Relaxed structures from a DFT study of one Ti atom on free-standing pristine graphene, at 2% biaxial tension

They can include metastable forms and reference structures, such as a clean host or a free molecule. Learned potentials proposed many of the starting structures, and made any amorphous part.

A slab (C72Ti, net moment 1 μB), relaxed in r2SCAN+rVV10:
73
Lattice="15.0231 0 0 -7.5115 13.0104 0 0 0 14" pbc="T T F"
C 1.261 0.749 6.082
C 3.761 0.747 6.098
C 6.261 0.742 6.101
C 8.759 0.742 6.101
C 11.259 0.747 6.099
C 13.759 0.749 6.083
C -0.001 1.478 6.082
C 2.518 1.475 6.098
C 5.009 1.468 6.101
C 7.51 1.465 6.102
C 10.011 1.468 6.101
C 12.502 1.475 6.099
C -0.001 2.929 6.099
C 2.509 2.915 6.099
C 5.009 2.912 6.101
C 7.51 2.912 6.102
C 10.012 2.912 6.101
C 12.511 2.915 6.099
C -1.253 3.642 6.099
C 1.251 3.642 6.099
C 3.758 3.636 6.101
C 6.26 3.635 6.102
C 8.76 3.635 6.102
C 11.262 3.635 6.101
C -1.253 5.083 6.101
C 1.251 5.083 6.101
C 3.756 5.082 6.102
C 6.26 5.079 6.102
C 8.761 5.079 6.102
C 11.265 5.082 6.102
C -2.508 5.804 6.102
C -0.001 5.805 6.102
C 2.505 5.804 6.102
C 5.006 5.803 6.102
C 7.51 5.8 6.102
C 10.014 5.803 6.102
C -2.506 7.248 6.102
C -0.001 7.25 6.103
C 2.503 7.248 6.102
C 5.005 7.246 6.101
C 7.51 7.246 6.101
C 10.016 7.246 6.101
C -3.756 7.968 6.101
C -1.252 7.971 6.102
C 1.249 7.971 6.102
C 3.754 7.968 6.101
C 6.259 7.967 6.1
C 8.762 7.967 6.1
C -3.754 9.415 6.1
C -1.251 9.415 6.102
C 1.249 9.415 6.102
C 3.751 9.414 6.1
C 6.258 9.409 6.098
C 8.762 9.408 6.098
C -5.002 10.136 6.098
C -2.503 10.138 6.101
C -0.001 10.137 6.102
C 2.501 10.138 6.101
C 5 10.135 6.098
C 7.51 10.121 6.098
C -4.993 11.576 6.098
C -2.502 11.582 6.1
C -0.001 11.585 6.101
C 2.5 11.582 6.1
C 4.991 11.575 6.098
C 7.51 11.572 6.081
C -6.25 12.301 6.082
C -3.751 12.304 6.098
C -1.25 12.308 6.101
C 1.247 12.308 6.101
C 3.748 12.303 6.098
C 6.247 12.301 6.082
Ti -0.001 0.02 7.919

A slab (C72Ti, net moment 1 μB), relaxed in r2SCAN+rVV10:
73
Lattice="15.0231 0 0 -7.5115 13.0104 0 0 0 14" pbc="T T F"
C 1.242 0.695 6.082
C 3.762 0.699 6.098
C 6.253 0.706 6.101
C 8.754 0.708 6.102
C 11.255 0.706 6.101
C 13.745 0.699 6.098
C -0.021 1.425 6.082
C 2.504 1.425 6.082
C 5.004 1.427 6.098
C 7.505 1.432 6.101
C 10.002 1.432 6.102
C 12.503 1.427 6.099
C -0.021 2.883 6.082
C 2.505 2.883 6.082
C 5.005 2.881 6.098
C 7.505 2.876 6.101
C 10.003 2.876 6.102
C 12.503 2.88 6.099
C -1.278 3.608 6.099
C 1.242 3.612 6.082
C 3.761 3.609 6.098
C 6.253 3.602 6.1
C 8.753 3.599 6.102
C 11.254 3.602 6.101
C -1.269 5.048 6.099
C 3.753 5.049 6.098
C 6.252 5.046 6.101
C 8.754 5.046 6.102
C 11.256 5.046 6.101
C 1.242 5.063 6.098
C -2.517 5.769 6.101
C -0.01 5.776 6.098
C 2.494 5.776 6.098
C 5.001 5.769 6.1
C 7.503 5.769 6.102
C 10.003 5.769 6.102
C -2.515 7.216 6.102
C -0.009 7.217 6.1
C 2.494 7.217 6.1
C 4.999 7.216 6.101
C 7.503 7.213 6.102
C 10.004 7.212 6.102
C -3.766 7.936 6.102
C -1.264 7.938 6.101
C 1.242 7.939 6.101
C 3.748 7.938 6.101
C 6.249 7.936 6.102
C 8.753 7.934 6.102
C -3.764 9.379 6.102
C -1.262 9.381 6.102
C 1.242 9.384 6.102
C 3.746 9.381 6.102
C 6.248 9.379 6.102
C 8.753 9.379 6.101
C -5.018 10.101 6.101
C -2.513 10.102 6.102
C -0.009 10.105 6.102
C 2.493 10.105 6.102
C 4.997 10.102 6.102
C 7.502 10.101 6.101
C -5.018 11.542 6.098
C -2.51 11.548 6.101
C -0.008 11.549 6.102
C 2.492 11.549 6.102
C 4.994 11.548 6.101
C 7.502 11.542 6.098
C -6.27 12.255 6.098
C -3.759 12.269 6.098
C -1.26 12.272 6.101
C 1.242 12.271 6.102
C 3.744 12.272 6.101
C 6.243 12.269 6.098
Ti 1.242 2.153 7.918
